Relaxed structures: MoS2 on MoSe2

In the stack, the two sheets are strained by up to about 3% to share a cell.

The stack (Mo25S26Se24), relaxed in r2SCAN+rVV10:
75
Lattice="11.4515 0 0 -5.7257 9.9173 0 0 0 23.9097" pbc="T T F"
Se 1.908 0 6.999
Se 7.634 0 6.999
Se -0.954 1.653 6.999
Se 4.771 1.653 6.999
Se 1.909 3.306 6.999
Se 7.634 3.306 6.999
Se -0.954 4.959 6.999
Se 4.771 4.959 6.999
Se -3.817 6.612 6.999
Se 1.909 6.611 6.999
Se -0.954 8.264 6.999
Se 4.772 8.264 6.999
Mo -0.001 0 8.658
Mo 5.726 0.001 8.659
Mo 2.863 1.654 8.659
Mo 8.588 1.653 8.659
Mo -0.001 3.306 8.66
Mo 5.726 3.306 8.659
Mo -2.862 4.958 8.659
Mo 2.863 4.959 8.66
Mo 0 6.612 8.66
Mo 5.726 6.611 8.658
Mo -2.862 8.265 8.658
Mo 2.862 8.264 8.659
Se 1.908 0.002 10.315
Se 4.771 1.655 10.321
Se 10.493 1.652 10.318
Se 1.906 3.307 10.321
Se 7.634 3.305 10.322
Se -0.954 4.96 10.322
Se 4.773 4.957 10.321
Se -3.814 6.612 10.317
Se 1.909 6.61 10.322
Se -0.952 8.267 10.32
Se 4.772 8.261 10.316
Se 1.907 9.916 10.321
S 5.156 0.421 13.797
S 8.239 1.189 13.796
S -0.127 1.952 13.799
S 2.954 2.712 13.798
S 6.035 3.476 13.796
S -2.333 4.239 13.796
S 0.751 5.002 13.795
S 3.831 5.766 13.797
S 6.913 6.527 13.801
S -1.453 7.287 13.798
S 1.631 8.053 13.796
S 4.714 8.818 13.803
S -3.654 9.576 13.804
Mo 0.31 0.171 15.355
Mo 3.394 0.932 15.354
Mo 6.476 1.696 15.353
Mo 9.56 2.459 15.353
Mo 1.192 3.222 15.354
Mo 4.274 3.985 15.353
Mo 7.357 4.747 15.353
Mo -1.011 5.509 15.354
Mo 2.071 6.273 15.354
Mo 5.154 7.036 15.355
Mo -3.214 7.798 15.355
Mo -0.131 8.561 15.354
Mo 2.952 9.325 15.354
S 5.155 0.424 16.909
S 8.238 1.188 16.909
S -0.13 1.95 16.909
S 2.953 2.713 16.909
S 6.036 3.476 16.909
S -2.334 4.238 16.909
S 0.751 5.002 16.91
S 3.833 5.764 16.909
S 6.917 6.527 16.909
S -1.452 7.29 16.909
S 1.631 8.052 16.909
S 4.715 8.816 16.91
S -3.654 9.579 16.91
